Relaxed structures: Fd-3m LaRu2(100) on Pnma SrNbO3(010)

1 cell of LaRu2(100) on 1 of SrNbO3(010), with [01-1] along [100]; the film is strained by +5.0% and +4.8% in the plane and −9.6% along its normal. The learned potential PET-MAD placed the film on the substrate, for up to three pairs of terminations. DFT then relaxed up to 6 Å on each side of the interface, with the rest of the substrate held and the rest of the film rigid, and the same atoms of each slab alone.

The interface (7 La, 6 Nb, 18 O, 14 Ru and 6 Sr atoms), relaxed in r2SCAN+rVV10:
51
Lattice="5.6759 0 0 0 5.6838 0 0 0 38.4" pbc="T T F"
O 0.062 0.276 7.594
O 2.923 2.554 7.594
Sr 2.696 0.089 7.753
Sr 5.523 2.749 7.755
O 1.268 4.12 9.428
O 4.104 4.405 9.432
Nb 2.821 2.851 9.579
Nb 5.66 5.675 9.579
O 1.55 1.28 9.77
O 4.391 1.563 9.779
O 2.805 3.05 11.598
O 5.65 5.47 11.598
Sr 2.918 0.006 11.652
Sr 0.081 2.835 11.655
O 1.529 1.304 13.43
O 4.374 1.531 13.426
Nb 2.843 2.845 13.605
Nb 0.005 5.678 13.646
O 1.301 4.143 13.748
O 4.142 4.378 13.743
O 0.007 0.245 15.619
O 2.853 2.575 15.564
Sr 2.822 0.026 15.738
Sr 5.659 2.793 15.716
O 1.387 4.232 17.272
O 4.277 4.238 17.273
Nb 2.834 2.853 17.621
O 1.475 1.319 17.71
O 4.192 1.317 17.711
Nb 5.672 0.011 17.814
Ru 1.304 3.938 19.388
Ru 4.359 3.937 19.388
La 2.835 0.828 19.967
Ru 5.671 2.556 20.972
Ru 5.674 5.673 21.131
La 2.832 3.8 21.973
Ru 1.493 0.971 22.831
Ru 4.178 0.972 22.827
La 5.666 3.839 23.728
Ru 2.824 2.472 24.628
Ru 2.831 5.312 24.615
La 5.663 1.05 25.488
Ru 1.435 3.875 26.372
Ru 4.235 3.883 26.389
La 2.828 1.028 27.191
Ru 5.672 2.378 28.127
Ru 5.664 5.078 28.283
La 2.83 3.808 29.054
Ru 1.529 0.83 29.748
Ru 4.145 0.823 29.749
La 5.672 2.725 30.858

The strained slab of Fd-3m LaRu2(100) alone (7 La and 14 Ru atoms), relaxed in r2SCAN+rVV10:
21
Lattice="5.6759 0 0 0 5.6838 0 0 0 25.6" pbc="T T F"
Ru 1.443 3.924 7.225
Ru 4.271 3.923 7.228
La 2.852 1.08 7.3
Ru 0.016 2.301 8.478
Ru 0.014 5.548 8.475
La 2.848 3.918 9.533
Ru 1.527 1.079 10.322
Ru 4.177 1.076 10.313
La 0.002 3.924 11.234
Ru 2.841 5.342 12.141
Ru 2.833 2.502 12.154
La 5.673 1.08 13.014
Ru 1.445 3.905 13.898
Ru 4.245 3.913 13.915
La 2.837 1.059 14.717
Ru 0.006 2.409 15.653
Ru 5.674 5.108 15.808
La 2.84 3.838 16.58
Ru 1.539 0.86 17.274
Ru 4.155 0.854 17.274
La 0.006 2.755 18.384

The interface (7 La, 6 Nb, 18 O, 14 Ru and 6 Sr atoms), relaxed in r2SCAN+rVV10:
51
Lattice="5.6759 0 0 0 5.6838 0 0 0 36" pbc="T T F"
O 0.062 0.276 6.516
O 2.923 2.554 6.517
Sr 2.696 0.089 6.675
Sr 5.523 2.749 6.677
O 1.268 4.12 8.35
O 4.104 4.405 8.355
Nb 2.821 2.851 8.501
Nb 5.66 5.675 8.502
O 1.55 1.28 8.692
O 4.391 1.563 8.701
O 2.805 3.05 10.52
O 5.65 5.47 10.521
Sr 2.918 0.006 10.574
Sr 0.081 2.835 10.577
O 4.381 1.519 12.302
O 1.541 1.274 12.371
Nb 2.843 2.821 12.573
O 4.125 4.371 12.639
Nb 0 5.655 12.561
O 1.291 4.11 12.686
O 5.613 0.21 14.499
O 2.963 2.543 14.472
Sr 5.595 2.743 14.696
Sr 2.848 5.68 14.652
O 1.41 4.165 16.136
O 4.187 4.271 16.459
O 1.464 1.339 16.597
O 4.303 1.437 16.709
Nb 0.059 5.545 16.752
Nb 2.776 2.856 16.851
La 2.984 0.074 18.458
La 5.603 2.466 18.73
Ru 0.265 5.174 19.106
Ru 2.551 3.059 19.345
Ru 4.227 1.05 20.915
Ru 4.318 4.02 20.993
La 1.399 5.648 21.621
Ru 2.646 2.712 22.318
Ru 0.114 2.823 22.502
La 4.05 5.595 23.443
Ru 1.219 1.328 24.305
Ru 1.211 4.172 24.318
La 4.053 2.752 25.27
Ru 2.583 5.596 26.117
Ru 5.541 5.589 26.106
La 1.223 2.749 26.904
Ru 4.061 1.13 28.041
Ru 4.064 4.376 28.038
La 1.223 5.598 29.117
Ru 5.559 2.75 29.264
Ru 2.605 2.754 29.269

The strained slab of Fd-3m LaRu2(100) alone (7 La and 14 Ru atoms), relaxed in r2SCAN+rVV10:
21
Lattice="5.6759 0 0 0 5.6838 0 0 0 25.6" pbc="T T F"
La 4.507 5.414 7
Ru 0.293 3.847 8.359
Ru 3.038 3.855 8.361
La 1.662 1.152 9.014
Ru 4.499 2.399 9.899
Ru 4.497 5.457 9.956
La 1.656 4.076 10.887
Ru 0.253 1.295 11.727
Ru 3.065 1.296 11.721
La 4.488 4.135 12.585
Ru 1.657 5.552 13.446
Ru 1.649 2.713 13.459
La 4.492 1.292 14.412
Ru 0.304 4.13 15.248
Ru 3.021 4.137 15.259
La 1.661 1.29 16.046
Ru 4.502 2.917 17.179
Ru 4.499 5.354 17.182
La 1.661 4.139 18.259
Ru 0.321 1.29 18.405
Ru 3.043 1.295 18.41

The interface (7 La, 6 Nb, 18 O, 14 Ru and 6 Sr atoms), relaxed in r2SCAN+rVV10:
51
Lattice="5.6759 0 0 0 5.6838 0 0 0 38.4" pbc="T T F"
O 0.062 0.276 7.52
O 2.923 2.554 7.52
Sr 2.696 0.089 7.679
Sr 5.523 2.749 7.68
O 1.268 4.12 9.353
O 4.104 4.405 9.358
Nb 2.821 2.851 9.505
Nb 5.66 5.675 9.505
O 1.55 1.28 9.695
O 4.391 1.563 9.704
O 2.805 3.05 11.523
O 5.65 5.47 11.524
Sr 2.918 0.006 11.578
Sr 0.081 2.835 11.581
O 4.388 1.543 13.317
O 1.548 1.283 13.459
Nb 5.662 5.661 13.531
Nb 2.847 2.845 13.589
O 4.105 4.403 13.57
O 1.273 4.115 13.702
O 5.475 0.164 15.547
O 3.062 2.687 15.486
Sr 2.87 0.007 15.628
Sr 5.609 2.736 15.681
O 1.416 4.205 17.105
O 1.519 1.343 17.297
Nb 0.044 5.536 17.541
O 4.128 4.346 17.646
O 4.242 1.465 17.709
Nb 2.735 2.867 17.911
Ru 0.235 1.701 19.132
La 3.189 0.084 19.666
Ru 2.194 2.889 20.279
Ru 4.694 2.791 20.845
La 0.514 5.532 21.526
Ru 3.481 1.355 22.453
Ru 3.385 4.226 22.489
La 0.685 2.709 23.304
Ru 2.063 5.566 24.181
Ru 4.905 5.58 24.195
La 3.475 2.724 25.05
Ru 0.636 1.302 25.924
Ru 0.644 4.141 25.911
La 3.47 5.57 26.813
Ru 5.133 2.732 27.739
Ru 2.009 2.733 27.77
La 0.623 5.574 28.703
Ru 3.557 1.53 29.49
Ru 3.562 3.938 29.502
La 0.906 2.738 30.622
Ru 2.604 5.572 30.874

The strained slab of Fd-3m LaRu2(100) alone (7 La and 14 Ru atoms), relaxed in r2SCAN+rVV10:
21
Lattice="5.6759 0 0 0 5.6838 0 0 0 25.6" pbc="T T F"
Ru 0.588 2.032 6.992
La 3.41 0.208 7.36
Ru 4.692 2.959 8.45
Ru 2.135 2.969 8.456
La 0.567 0.019 9.237
Ru 3.409 1.371 10.06
Ru 3.404 4.381 10.194
La 0.56 2.778 11.053
Ru 1.964 5.591 11.932
Ru 4.806 5.605 11.946
La 3.376 2.75 12.8
Ru 0.537 1.327 13.675
Ru 0.545 4.167 13.662
La 3.371 5.595 14.564
Ru 1.91 2.758 15.521
Ru 5.034 2.757 15.49
La 0.524 5.599 16.454
Ru 3.458 1.555 17.241
Ru 3.463 3.963 17.253
La 0.807 2.764 18.373
Ru 2.505 5.598 18.625
